Relaxed point defects in OsCa4Mg3Zn8C16O48 (R-3)

Each is one defect in a periodic cell, named by the atoms that it adds and removes. Nearby atoms may have rearranged, and its site needn't be the most stable one. Unless it was free, the lattice is the bulk crystal's, which may come from another functional.

One O vacancy (C16Ca4Mg3O47OsZn8, charge +2, atomic moments summing to 1.9 μB), loosely relaxed in r2SCAN:
79
Lattice="-4.7327 -8.1972 0 -9.4654 0 0 -4.7327 -2.7324 -10.3088" pbc="T T T"
Mg -16.489 -6.875 -10.24
O -8.788 -6.588 -9.16
C -9.45 -5.476 -9.157
O -8.797 -4.357 -9.206
O -13.66 -4.277 -9.231
C -16.54 -9.581 -9.078
O -13.101 -9.586 -9.051
O -8.376 -9.568 -9.072
C -11.834 -9.484 -9.069
O -15.909 -8.455 -9.07
O -11.212 -8.374 -9.107
O -13.55 -6.501 -9.112
C -14.272 -5.457 -9.122
O -10.74 -5.481 -9.135
O -11.16 -2.493 -9.107
O -6.076 -5.491 -9.032
O -6.39 -2.414 -9.043
Zn -9.46 -8.188 -7.853
Zn -11.782 -4.07 -7.864
Zn -14.253 -8.212 -7.825
Zn -7.145 -4.129 -7.809
O -12.626 -7.85 -6.666
O -10.589 -6.956 -6.668
C -11.865 -6.811 -6.706
O -12.389 -5.634 -6.697
O -10.158 -3.81 -6.682
O -5.452 -3.814 -6.663
O -14.737 -9.778 -6.555
O -10.008 -9.777 -6.575
O -7.868 -7.895 -6.627
O -15.317 -6.96 -6.582
C -7.133 -6.839 -6.624
O -7.682 -5.676 -6.599
O -12.908 -2.852 -6.628
O -8.162 -2.832 -6.638
C -9.449 -2.741 -6.643
C -4.73 -2.748 -6.641
Ca -11.909 -9.504 -5.181
Ca -14.184 -5.498 -5.164
Ca -9.551 -5.5 -5.185
Ca -7.147 -9.539 -5.127
O -11.405 -5.332 -3.751
O -11.141 -3.13 -3.841
O -6.5 -3.055 -3.788
O -10.765 -8.128 -3.671
O -8.746 -7.187 -3.739
O -6.569 -5.28 -3.707
C -11.91 -4.143 -3.714
O -8.463 -4.099 -3.687
C -7.182 -4.149 -3.714
C -14.224 -8.252 -3.581
C -9.485 -8.235 -3.63
O -6.04 -8.137 -3.572
O -13.479 -7.202 -3.645
O -3.725 -4.005 -3.627
O -8.947 -1.225 -3.577
O -4.188 -1.197 -3.547
Zn -4.947 -2.764 -2.599
Zn -11.816 -6.835 -2.457
Zn -7.18 -6.795 -2.494
Zn -9.578 -2.863 -2.508
O -1.673 -2.095 -1.317
O -10.062 -6.691 -1.241
C -9.466 -5.541 -1.224
O -8.177 -5.476 -1.201
O -12.883 -5.412 -1.182
C -4.689 -5.407 -1.189
O -10.161 -4.458 -1.224
O -5.39 -4.335 -1.248
O -7.818 -2.522 -1.214
C -7.194 -1.415 -1.198
O -5.921 -1.327 -1.248
O -12.621 -8.466 -1.131
O -7.544 -8.373 -1.094
O -5.368 -6.55 -1.146
C -1.741 -0.88 -0.976
Os -4.866 -8.2 -0.054
Mg -7.126 -4.084 -0.008
Mg -4.687 -0.024 -0.004

One O vacancy (C16Ca4Mg3O47OsZn8, charge +1, atomic moments summing to 1 μB), loosely relaxed in r2SCAN:
79
Lattice="-4.7327 -8.1972 0 -9.4654 0 0 -4.7327 -2.7324 -10.3088" pbc="T T T"
Mg -16.478 -6.804 -10.288
O -8.781 -6.583 -9.166
C -9.448 -5.475 -9.155
O -8.8 -4.355 -9.192
O -13.652 -4.28 -9.202
C -16.516 -9.564 -9.095
O -8.341 -9.573 -9.066
C -11.859 -9.496 -9.053
O -15.894 -8.428 -9.108
O -11.223 -8.385 -9.105
O -13.531 -6.509 -9.101
C -14.25 -5.453 -9.096
O -10.738 -5.486 -9.135
O -11.121 -2.473 -9.121
O -13.135 -9.562 -9.042
O -6.056 -5.509 -8.986
O -6.454 -2.426 -9.015
Zn -14.249 -8.189 -7.858
Zn -9.455 -8.203 -7.885
Zn -11.813 -4.055 -7.918
Zn -7.138 -4.12 -7.821
O -10.58 -6.955 -6.668
C -11.857 -6.806 -6.693
O -12.376 -5.626 -6.675
O -10.191 -3.795 -6.689
O -14.736 -9.764 -6.559
O -10.011 -9.772 -6.57
O -7.869 -7.896 -6.633
O -12.623 -7.842 -6.649
O -15.319 -6.959 -6.573
C -7.136 -6.839 -6.62
O -7.685 -5.674 -6.589
O -5.468 -3.808 -6.627
O -12.917 -2.859 -6.622
O -8.181 -2.847 -6.617
C -9.467 -2.736 -6.644
C -4.738 -2.746 -6.627
Ca -11.921 -9.513 -5.175
Ca -9.561 -5.474 -5.179
Ca -7.142 -9.547 -5.14
Ca -14.191 -5.504 -5.147
O -8.739 -7.182 -3.754
O -11.132 -3.144 -3.849
O -6.49 -3.065 -3.787
C -9.486 -8.225 -3.663
O -10.767 -8.111 -3.699
O -13.472 -7.218 -3.656
O -11.419 -5.342 -3.735
O -6.588 -5.291 -3.695
C -7.189 -4.151 -3.696
C -11.912 -4.147 -3.708
O -8.469 -4.082 -3.657
C -14.228 -8.261 -3.595
O -6.041 -8.132 -3.621
O -3.727 -3.996 -3.62
O -8.962 -1.239 -3.577
O -4.202 -1.195 -3.606
Zn -4.939 -2.737 -2.576
Zn -7.166 -6.843 -2.452
Zn -11.826 -6.858 -2.422
Zn -9.604 -2.822 -2.437
O -10.041 -6.701 -1.261
O -5.391 -4.318 -1.253
O -1.766 -2.18 -1.273
O -5.885 -1.338 -1.27
O -5.377 -6.539 -1.178
C -9.45 -5.549 -1.231
O -8.164 -5.48 -1.195
O -12.891 -5.403 -1.188
C -4.701 -5.404 -1.203
O -10.15 -4.473 -1.235
O -7.794 -2.514 -1.215
C -7.174 -1.395 -1.214
O -12.573 -8.457 -1.149
O -7.531 -8.411 -1.118
C -1.697 -0.927 -0.96
Os -4.914 -8.203 -0.051
Mg -7.121 -4.083 -0.012
Mg -4.647 -0.033 -0.03

One Ca vacancy (C16Ca3Mg3O48OsZn8, charge -2), loosely relaxed in r2SCAN:
79
Lattice="-4.7327 -8.1972 0 -9.4654 0 0 -4.7327 -2.7324 -10.3088" pbc="T T T"
Os -18.927 -10.928 -10.308
O -8.81 -6.575 -9.152
O -10.756 -5.479 -9.153
O -8.834 -4.342 -9.153
C -11.86 -9.561 -9.093
C -16.546 -9.539 -9.094
O -8.376 -9.525 -9.137
O -11.229 -8.441 -9.11
C -14.189 -5.492 -9.093
C -9.467 -5.465 -9.14
O -6.009 -5.504 -9.108
O -13.529 -4.377 -9.139
O -11.16 -2.451 -9.111
O -6.491 -2.493 -9.135
O -13.151 -9.593 -9.048
O -15.928 -8.405 -9.049
O -13.515 -6.595 -9.049
Zn -14.199 -8.198 -7.78
Zn -9.474 -8.148 -7.848
Zn -11.785 -4.119 -7.848
Zn -7.141 -4.132 -7.845
O -10.055 -9.785 -6.69
O -10.575 -6.905 -6.747
O -7.667 -5.704 -6.744
O -10.157 -3.789 -6.749
O -5.429 -3.815 -6.691
O -12.912 -2.795 -6.692
C -4.732 -2.733 -6.713
O -7.856 -7.923 -6.63
C -11.822 -6.793 -6.648
C -7.141 -6.841 -6.647
O -12.402 -5.632 -6.632
C -9.437 -2.764 -6.649
O -8.142 -2.843 -6.628
O -14.694 -9.768 -6.516
O -12.593 -7.843 -6.514
O -15.311 -6.986 -6.513
Ca -16.563 -9.563 -5.161
Ca -11.832 -9.562 -5.162
Ca -14.196 -5.466 -5.161
O -3.621 -3.944 -3.8
O -6.339 -3.088 -3.799
O -4.238 -1.163 -3.799
C -9.493 -8.166 -3.667
O -10.788 -8.087 -3.686
O -6.527 -5.299 -3.683
C -11.791 -4.088 -3.668
C -7.11 -4.138 -3.666
O -11.077 -3.006 -3.684
C -14.197 -8.197 -3.601
O -6.018 -8.135 -3.623
O -13.502 -7.114 -3.623
O -8.772 -7.142 -3.567
O -11.264 -5.225 -3.569
O -8.357 -4.026 -3.565
O -8.874 -1.145 -3.625
Zn -11.789 -6.798 -2.471
Zn -7.146 -6.812 -2.47
Zn -9.456 -2.781 -2.47
Zn -4.734 -2.733 -2.536
O -5.417 -4.335 -1.27
O -3.003 -2.525 -1.271
O -5.778 -1.336 -1.272
O -7.772 -8.479 -1.209
O -12.439 -8.437 -1.186
O -10.096 -6.587 -1.166
O -5.404 -6.552 -1.181
C -9.464 -5.463 -1.18
O -8.175 -5.45 -1.166
O -12.922 -5.425 -1.212
C -4.743 -5.438 -1.227
O -10.121 -4.353 -1.167
O -7.701 -2.49 -1.21
O -10.555 -1.404 -1.181
C -7.069 -1.369 -1.228
C -2.385 -1.391 -1.226
Mg -9.466 -8.197 -0.004
Mg -7.099 -4.098 -0.004
Mg -2.367 -4.099 -0.004

One Mg vacancy (C16Ca4Mg2O48OsZn8, charge -2), loosely relaxed in r2SCAN:
79
Lattice="-4.7327 -8.1972 0 -9.4654 0 0 -4.7327 -2.7324 -10.3088" pbc="T T T"
O -8.399 -9.496 -9.163
O -15.93 -8.406 -9.091
O -11.19 -8.415 -9.134
O -8.803 -6.61 -9.143
C -14.196 -5.495 -9.064
O -10.755 -5.506 -9.13
O -6.018 -5.522 -9.063
O -13.552 -4.372 -9.105
O -6.481 -2.474 -9.134
C -16.557 -9.549 -9.045
C -11.856 -9.534 -9.03
O -13.512 -6.589 -9.031
C -9.452 -5.477 -9.049
O -8.849 -4.39 -8.872
O -11.205 -2.431 -8.885
O -13.094 -9.555 -8.822
Zn -9.48 -8.193 -7.961
Zn -11.774 -4.09 -7.957
Zn -14.225 -8.231 -7.895
Zn -7.128 -4.075 -7.94
O -10.068 -9.77 -6.702
O -7.839 -7.921 -6.654
O -10.529 -6.906 -6.67
O -5.496 -3.801 -6.671
C -4.767 -2.733 -6.688
O -15.274 -7.002 -6.581
C -7.093 -6.87 -6.623
C -11.812 -6.784 -6.627
O -7.612 -5.7 -6.567
O -12.343 -5.606 -6.62
O -12.957 -2.833 -6.617
O -14.644 -9.735 -6.464
O -12.564 -7.817 -6.526
O -10.274 -3.737 -6.501
O -8.189 -2.953 -6.48
C -9.458 -2.742 -6.518
Ca -14.196 -5.467 -5.156
Ca -9.464 -5.467 -5.155
Ca -11.83 -1.37 -5.155
Ca -7.098 -1.369 -5.156
C -9.47 -8.194 -3.794
O -10.739 -7.986 -3.833
O -8.655 -7.198 -3.812
O -6.363 -3.117 -3.786
O -4.282 -1.201 -3.847
O -5.972 -8.102 -3.696
O -6.584 -5.329 -3.692
O -11.316 -5.237 -3.745
C -7.115 -4.151 -3.685
C -11.835 -4.066 -3.688
O -3.655 -3.933 -3.731
O -11.089 -3.015 -3.658
C -14.161 -8.203 -3.625
O -13.433 -7.135 -3.642
O -8.398 -4.027 -3.641
O -8.861 -1.166 -3.611
Zn -11.799 -6.864 -2.374
Zn -7.153 -6.844 -2.356
Zn -4.701 -2.704 -2.416
Zn -9.448 -2.74 -2.349
O -5.832 -1.383 -1.488
O -7.725 -8.502 -1.425
O -10.079 -6.545 -1.439
C -9.477 -5.458 -1.262
O -5.414 -4.347 -1.279
C -7.071 -1.403 -1.281
C -2.372 -1.384 -1.267
O -12.444 -8.463 -1.178
O -5.375 -6.565 -1.202
O -12.909 -5.415 -1.247
O -8.174 -5.431 -1.18
C -4.732 -5.443 -1.244
O -10.125 -4.324 -1.167
O -7.737 -2.522 -1.177
O -3 -2.526 -1.219
O -10.53 -1.435 -1.147
Mg -11.83 -4.101 -0.002
Mg -7.097 -4.102 -0.001
Os -9.454 -0.015 -0.009

One Zn vacancy (C16Ca4Mg3O48OsZn7, charge -2), loosely relaxed in r2SCAN:
79
Lattice="-4.7327 -8.1972 0 -9.4654 0 0 -4.7327 -2.7324 -10.3088" pbc="T T T"
Os -14.197 -2.751 -10.284
O -8.356 -9.506 -9.16
O -13.516 -4.408 -9.153
O -6.518 -2.484 -9.155
C -11.877 -9.55 -9.08
C -16.53 -9.533 -9.082
O -11.243 -8.43 -9.079
C -14.186 -5.513 -9.078
O -6.007 -5.524 -9.075
O -11.143 -2.445 -9.079
O -13.169 -9.584 -9.028
O -15.913 -8.397 -9.03
O -13.512 -6.617 -9.028
O -8.78 -6.56 -9.038
O -10.755 -5.512 -9.035
C -9.466 -5.466 -9.047
O -8.862 -4.327 -9.037
Zn -9.461 -8.168 -7.895
Zn -11.805 -4.117 -7.893
Zn -7.127 -4.113 -7.895
Zn -14.199 -8.2 -7.798
O -10.07 -9.795 -6.852
O -12.912 -2.773 -6.852
C -4.731 -2.732 -6.878
O -5.41 -3.823 -6.845
O -14.769 -9.765 -6.554
O -12.55 -7.909 -6.557
O -7.819 -7.882 -6.574
O -10.54 -6.954 -6.55
O -15.268 -6.915 -6.556
C -11.832 -6.844 -6.578
C -7.085 -6.827 -6.579
O -12.377 -5.678 -6.572
O -7.638 -5.653 -6.552
O -8.192 -2.835 -6.572
C -9.473 -2.723 -6.576
O -10.213 -3.788 -6.548
Ca -9.464 -5.467 -5.056
Ca -4.794 -5.295 -5.091
Ca -2.483 -1.506 -5.093
Ca -6.918 -1.398 -5.093
O -9.261 -9.275 -4.194
O -12.868 -3.735 -4.193
O -6.27 -3.378 -4.176
C -9.622 -8.135 -3.784
C -7.077 -4.265 -3.778
C -11.7 -3.993 -3.784
C -14.199 -8.198 -3.703
O -6.025 -8.196 -3.713
O -10.895 -7.915 -3.656
O -13.552 -7.082 -3.714
O -6.629 -5.479 -3.658
O -10.874 -3.001 -3.654
O -8.822 -1.12 -3.717
O -8.789 -7.162 -3.611
O -11.275 -5.203 -3.612
O -8.338 -4.034 -3.607
Zn -7.115 -6.941 -2.374
Zn -11.918 -6.765 -2.373
Zn -9.366 -2.69 -2.372
O -7.768 -8.5 -1.219
O -12.501 -8.421 -1.22
O -5.384 -6.616 -1.216
C -9.465 -5.466 -1.153
O -12.943 -5.417 -1.219
C -4.783 -5.446 -1.179
O -7.684 -2.477 -1.218
O -10.507 -1.355 -1.216
C -2.355 -1.419 -1.179
C -7.058 -1.332 -1.179
O -10.106 -6.584 -1.144
O -8.176 -5.463 -1.146
O -10.112 -4.351 -1.143
O -5.455 -4.395 -1.093
O -2.928 -2.527 -1.093
O -5.812 -1.276 -1.092
Mg -11.843 -4.112 -0.017
Mg -7.104 -4.083 -0.017
Mg -4.715 -0.005 -0.017

One Os vacancy (C16Ca4Mg3O48Zn8, charge -2), loosely relaxed in r2SCAN:
79
Lattice="-4.7327 -8.1972 0 -9.4654 0 0 -4.7327 -2.7324 -10.3088" pbc="T T T"
O -13.144 -9.569 -9.14
O -15.903 -8.424 -9.143
O -11.215 -8.43 -9.131
O -13.533 -6.609 -9.142
O -8.775 -6.562 -9.056
O -10.751 -5.514 -9.056
C -9.461 -5.467 -9.058
O -6.017 -5.506 -9.131
O -8.858 -4.327 -9.06
O -11.146 -2.468 -9.128
C -16.557 -9.552 -9.041
C -11.839 -9.572 -9.042
C -14.181 -5.476 -9.041
O -8.333 -9.581 -8.852
O -6.462 -2.437 -8.857
O -13.587 -4.388 -8.849
Zn -14.197 -8.202 -7.968
Zn -9.482 -8.243 -7.938
Zn -11.854 -4.057 -7.936
Zn -7.044 -4.099 -7.94
O -14.783 -9.761 -6.675
O -12.545 -7.932 -6.678
O -15.25 -6.908 -6.679
O -7.814 -7.833 -6.56
O -10.519 -6.997 -6.623
C -11.806 -6.874 -6.642
C -7.07 -6.795 -6.643
O -12.331 -5.709 -6.558
O -7.61 -5.62 -6.625
O -10.253 -3.786 -6.624
O -8.232 -2.86 -6.561
C -9.504 -2.733 -6.642
O -9.91 -9.726 -6.48
O -5.549 -3.725 -6.475
O -12.925 -2.95 -6.474
C -4.728 -2.735 -6.516
Ca -9.461 -5.467 -5.144
Ca -4.73 -5.465 -5.146
Ca -11.829 -1.372 -5.147
Ca -7.091 -1.371 -5.148
C -14.193 -8.203 -3.796
O -10.69 -8.077 -3.752
O -5.996 -7.987 -3.839
O -13.372 -7.213 -3.839
O -6.591 -5.229 -3.755
O -11.108 -3.102 -3.755
O -9.011 -1.212 -3.833
C -9.418 -8.205 -3.67
O -8.669 -7.152 -3.689
O -11.313 -5.316 -3.689
C -11.853 -4.14 -3.67
C -7.116 -4.063 -3.671
O -8.403 -3.94 -3.69
O -3.673 -4.03 -3.634
O -6.379 -3.004 -3.636
O -4.139 -1.177 -3.638
Zn -7.068 -6.878 -2.377
Zn -11.874 -6.836 -2.374
Zn -9.442 -2.696 -2.377
Zn -4.729 -2.735 -2.35
O -12.459 -8.498 -1.456
O -5.335 -6.549 -1.463
O -10.589 -1.355 -1.461
O -10.064 -6.61 -1.252
C -9.46 -5.469 -1.254
C -4.739 -5.46 -1.272
O -8.17 -5.424 -1.255
O -10.147 -4.376 -1.255
C -7.082 -1.363 -1.272
C -2.364 -1.384 -1.273
O -7.776 -8.47 -1.185
O -12.903 -5.432 -1.181
O -5.389 -4.328 -1.17
O -7.707 -2.505 -1.183
O -3.021 -2.511 -1.171
O -5.778 -1.368 -1.173
Mg -11.828 -4.102 -0.005
Mg -7.095 -4.102 -0.004
Mg -4.729 -0.004 -0.004

One C vacancy (C15Ca4Mg3O48OsZn8, charge -4), loosely relaxed in r2SCAN:
79
Lattice="-4.7327 -8.1972 0 -9.4654 0 0 -4.7327 -2.7324 -10.3088" pbc="T T T"
Os -14.158 -2.78 -10.219
O -8.311 -9.514 -9.165
C -11.86 -9.554 -9.068
O -11.215 -8.44 -9.115
O -8.782 -6.576 -9.11
O -5.98 -5.559 -9.052
C -9.456 -5.48 -9.062
O -6.509 -2.491 -9.147
O -13.145 -9.599 -8.957
C -16.492 -9.542 -9.032
O -13.487 -6.661 -8.999
C -14.154 -5.553 -8.991
O -10.745 -5.522 -9.018
O -13.506 -4.442 -8.968
O -8.856 -4.337 -9.043
O -11.097 -2.456 -8.99
O -15.877 -8.407 -8.938
Zn -9.465 -8.175 -7.981
Zn -7.128 -4.088 -7.944
Zn -11.781 -4.103 -7.845
Zn -14.179 -8.245 -7.749
O -5.459 -3.786 -6.853
C -4.761 -2.707 -6.864
O -10.074 -9.757 -6.837
C -7.09 -6.815 -6.657
O -7.656 -5.652 -6.716
O -12.941 -2.786 -6.744
O -12.502 -7.943 -6.606
O -7.84 -7.861 -6.596
O -15.281 -6.896 -6.608
C -11.819 -6.851 -6.611
O -10.529 -6.929 -6.558
O -12.41 -5.714 -6.644
O -14.811 -9.786 -6.461
O -10.197 -3.819 -6.545
O -8.208 -2.821 -6.526
C -9.494 -2.732 -6.524
Ca -4.785 -5.264 -5.168
Ca -9.305 -5.511 -5.054
Ca -2.703 -1.397 -4.983
Ca -6.999 -1.326 -4.997
O -6.25 -3.369 -4.284
O -9.52 -9.228 -4.125
O -13.611 -7.137 -4.077
O -11.315 -5.124 -4.102
O -6.832 -5.482 -3.977
O -3.544 -3.676 -3.976
O -6.087 -8.22 -3.933
C -7.125 -4.205 -3.923
C -11.726 -3.961 -3.884
C -14.296 -8.218 -3.839
C -9.857 -8.059 -3.671
O -8.346 -3.878 -3.67
O -10.958 -2.946 -3.667
O -8.991 -7.138 -3.578
O -8.878 -1.108 -3.607
O -11.116 -7.885 -3.438
Zn -12.537 -6.782 -2.258
Zn -9.404 -2.655 -2.335
Zn -6.42 -6.094 -2.032
Zn -4.256 -3.828 -1.993
O -4.983 -7.11 -1.558
O -12.448 -5.114 -1.466
O -5.945 -4.273 -1.548
O -9.928 -4.316 -1.158
C -9.374 -5.492 -1.094
O -8.087 -5.518 -1.052
O -2.94 -2.541 -1.081
O -7.761 -2.418 -1.101
O -10.524 -1.416 -1.083
O -5.783 -1.354 -1.06
C -2.37 -1.386 -1.11
C -7.045 -1.341 -1.068
O -3.029 -0.311 -1.111
O -12.406 -8.408 -0.976
O -10.049 -6.551 -0.98
Mg -9.445 -8.189 -0.03
Mg -11.647 -4.178 -0.043
Mg -7.093 -4.046 -0.047

One C vacancy (C15Ca4Mg3O48OsZn8, charge -3, atomic moments summing to 0.9 μB), loosely relaxed in r2SCAN:
79
Lattice="-4.7327 -8.1972 0 -9.4654 0 0 -4.7327 -2.7324 -10.3088" pbc="T T T"
Os -14.191 -2.767 -10.276
O -6.503 -2.49 -9.163
O -8.354 -9.565 -9.141
C -11.86 -9.549 -9.081
O -11.217 -8.44 -9.112
O -8.789 -6.574 -9.107
C -9.461 -5.476 -9.064
O -5.984 -5.535 -9.06
O -8.857 -4.335 -9.057
C -16.52 -9.572 -9.043
O -13.143 -9.594 -8.973
O -13.498 -6.632 -9.011
C -14.164 -5.529 -9.013
O -10.75 -5.518 -9.025
O -13.51 -4.41 -9.002
O -11.133 -2.478 -9.012
O -15.917 -8.441 -8.949
Zn -9.468 -8.153 -7.942
Zn -7.143 -4.074 -7.922
Zn -14.18 -8.242 -7.753
Zn -11.777 -4.123 -7.814
O -5.446 -3.79 -6.856
O -10.071 -9.765 -6.834
C -4.754 -2.71 -6.824
C -7.089 -6.816 -6.661
O -7.653 -5.656 -6.727
O -12.936 -2.788 -6.71
O -12.519 -7.931 -6.584
O -7.838 -7.864 -6.593
O -15.278 -6.902 -6.609
C -11.826 -6.847 -6.595
O -12.41 -5.704 -6.623
O -14.808 -9.783 -6.478
O -10.536 -6.929 -6.546
O -10.187 -3.816 -6.541
O -8.2 -2.815 -6.541
C -9.486 -2.728 -6.533
Ca -4.787 -5.272 -5.156
Ca -9.294 -5.508 -5.062
Ca -2.627 -1.372 -4.984
Ca -6.974 -1.338 -5.014
O -6.232 -3.38 -4.296
O -9.461 -9.252 -4.145
O -13.578 -7.086 -3.954
O -6.847 -5.489 -4.011
O -11.275 -5.145 -4
C -7.117 -4.204 -3.938
C -11.708 -3.971 -3.852
O -3.524 -3.714 -3.947
C -14.253 -8.183 -3.781
O -6.051 -8.172 -3.825
C -9.788 -8.088 -3.695
O -8.336 -3.868 -3.688
O -10.941 -2.946 -3.682
O -8.929 -7.164 -3.582
O -8.851 -1.09 -3.609
O -11.056 -7.902 -3.477
Zn -9.394 -2.674 -2.371
Zn -12.251 -6.725 -2.33
Zn -6.518 -6.14 -2.096
Zn -4.286 -3.892 -1.993
O -5.998 -4.308 -1.608
O -5.066 -7.047 -1.395
O -12.526 -5.181 -1.376
O -9.978 -4.32 -1.175
O -12.45 -8.376 -1.06
C -9.414 -5.489 -1.105
O -2.935 -2.553 -1.11
O -7.793 -2.394 -1.107
O -10.525 -1.41 -1.086
C -2.384 -1.395 -1.119
C -7.078 -1.318 -1.095
O -5.82 -1.325 -1.07
O -3.038 -0.321 -1.131
O -10.084 -6.562 -1.02
O -8.132 -5.512 -1.038
Mg -7.086 -4.04 -0.067
Mg -9.449 -8.192 -0.034
Mg -11.686 -4.173 -0.021

One interstitial O atom (C16Ca4Mg3O49OsZn8, charge -2), loosely relaxed in r2SCAN:
81
Lattice="-4.7327 -8.1972 0 -9.4654 0 0 -4.7327 -2.7324 -10.3088" pbc="T T T"
Os -4.724 -2.745 -10.247
O -11.21 -8.439 -9.156
O -13.536 -6.596 -9.15
O -6.018 -5.485 -9.154
O -11.172 -2.47 -9.156
O -13.144 -9.571 -9.149
C -16.539 -9.549 -9.121
C -11.86 -9.548 -9.12
O -8.372 -9.538 -9.072
O -15.918 -8.425 -9.15
O -8.793 -6.569 -9.109
C -14.199 -5.494 -9.119
O -10.756 -5.495 -9.112
C -9.465 -5.465 -9.106
O -13.541 -4.376 -9.067
O -8.846 -4.332 -9.113
O -6.483 -2.479 -9.069
Zn -9.476 -8.255 -7.851
Zn -14.194 -8.194 -7.87
Zn -11.874 -4.061 -7.848
Zn -7.044 -4.075 -7.848
O -14.853 -9.876 -6.93
O -12.413 -7.925 -6.927
O -15.325 -6.787 -6.934
C -11.76 -6.843 -6.769
C -7.123 -6.761 -6.771
C -9.51 -2.786 -6.772
O -10.472 -6.904 -6.677
O -7.715 -5.615 -6.675
O -10.205 -3.872 -6.678
O -10.076 -9.79 -6.577
O -7.807 -7.847 -6.646
O -12.36 -5.707 -6.648
O -5.41 -3.831 -6.575
O -12.904 -2.771 -6.576
O -8.227 -2.834 -6.649
C -4.73 -2.732 -6.583
Ca -12.104 -9.454 -5.102
Ca -16.337 -9.384 -5.102
O -14.205 -8.193 -5.105
Ca -14.159 -5.754 -5.1
Ca -9.466 -5.464 -5.128
O -10.731 -8.085 -3.762
O -6.567 -5.248 -3.761
O -3.667 -4.021 -3.754
O -11.107 -3.064 -3.761
O -6.386 -3.014 -3.753
O -4.156 -1.166 -3.757
C -14.203 -8.196 -3.724
C -9.447 -8.205 -3.729
O -8.712 -7.143 -3.724
O -11.299 -5.285 -3.726
C -11.851 -4.116 -3.729
C -7.108 -4.077 -3.728
O -8.395 -3.972 -3.722
O -6.071 -8.212 -3.312
O -13.546 -7.034 -3.315
O -8.787 -1.153 -3.321
Zn -4.734 -2.733 -2.537
Zn -11.874 -6.877 -2.402
Zn -7.042 -6.842 -2.4
Zn -9.486 -2.671 -2.396
O -10.09 -6.594 -1.262
C -9.466 -5.464 -1.27
O -8.174 -5.441 -1.263
O -10.133 -4.356 -1.264
O -5.403 -4.317 -1.273
O -3.023 -2.519 -1.274
O -5.771 -1.357 -1.276
C -4.725 -5.421 -1.163
C -7.065 -1.394 -1.166
C -2.409 -1.379 -1.163
O -7.805 -8.473 -1.141
O -12.905 -5.4 -1.143
O -7.688 -2.519 -1.142
O -12.413 -8.466 -1.047
O -5.391 -6.516 -1.038
O -10.593 -1.406 -1.039
Mg -7.079 -4.106 -0.033
Mg -2.37 -4.076 -0.033
Mg -4.752 -0.014 -0.033

One interstitial Ca atom (C16Ca5Mg3O48OsZn8, charge +2), loosely relaxed in r2SCAN:
81
Lattice="-4.7327 -8.1972 0 -9.4654 0 0 -4.7327 -2.7324 -10.3088" pbc="T T T"
O -6.459 -2.512 -9.376
O -17.751 -9.599 -9.348
C -11.813 -9.585 -9.312
O -8.695 -6.424 -9.331
C -16.485 -9.571 -9.163
O -13.108 -9.588 -9.154
O -11.179 -8.449 -9.163
O -15.395 -5.537 -9.171
C -9.402 -5.367 -9.185
O -13.453 -4.391 -9.209
C -14.108 -5.5 -9.135
O -10.688 -5.453 -9.116
O -8.816 -4.216 -9.096
O -11.037 -2.437 -9.079
O -15.974 -8.372 -9.034
O -13.431 -6.606 -9.047
Zn -7.055 -4.235 -8.046
Ca -9.177 -8.08 -7.88
Zn -14.382 -7.992 -7.883
Zn -11.772 -4.031 -7.94
Zn -12.017 -9.279 -7.193
O -5.47 -3.805 -6.815
C -4.829 -2.708 -6.761
O -13.02 -2.637 -6.797
O -7.699 -5.628 -6.721
O -10.221 -9.761 -6.591
O -14.707 -9.621 -6.632
O -15.216 -6.722 -6.585
O -12.342 -5.469 -6.574
O -8.143 -2.722 -6.617
C -9.464 -2.601 -6.619
O -10.556 -6.818 -6.519
C -7.031 -6.718 -6.499
C -11.807 -6.627 -6.53
O -10.176 -3.649 -6.536
O -12.626 -7.666 -6.449
O -7.68 -7.78 -6.206
Ca -9.322 -5.404 -5.05
Ca -4.66 -5.342 -5.056
Ca -11.835 -1.494 -5.03
Ca -6.974 -1.67 -4.541
O -6.756 -5.534 -3.901
O -3.386 -3.784 -3.874
C -6.947 -4.281 -3.789
O -8.122 -3.77 -3.786
O -5.917 -3.497 -3.846
O -4.36 -1.194 -3.794
O -11.207 -5.289 -3.683
C -11.608 -4.072 -3.726
O -10.755 -3.106 -3.729
C -14.209 -8.165 -3.574
C -9.553 -8.188 -3.646
O -6.027 -8.153 -3.63
O -10.836 -8.034 -3.622
O -8.79 -7.175 -3.598
O -13.532 -7.072 -3.595
O -8.867 -1.107 -3.543
Zn -7.107 -6.919 -2.415
Zn -11.837 -6.787 -2.4
Zn -4.598 -2.782 -2.403
Zn -9.369 -2.716 -2.322
O -7.766 -8.512 -1.282
O -8.112 -5.452 -1.259
C -4.711 -5.46 -1.272
O -12.887 -5.41 -1.297
O -5.4 -4.369 -1.313
O -2.928 -2.55 -1.33
O -7.606 -2.521 -1.275
O -5.689 -1.372 -1.269
C -2.344 -1.4 -1.272
O -10.058 -6.571 -1.172
O -5.354 -6.58 -1.201
C -9.403 -5.467 -1.222
O -10.047 -4.345 -1.217
O -10.523 -1.406 -1.196
C -6.977 -1.392 -1.226
O -12.343 -8.469 -1.146
Os -14.141 -8.214 -0.079
Mg -9.435 -8.187 -0.069
Mg -11.756 -4.098 -0.121
Mg -7.037 -4.088 -0.053
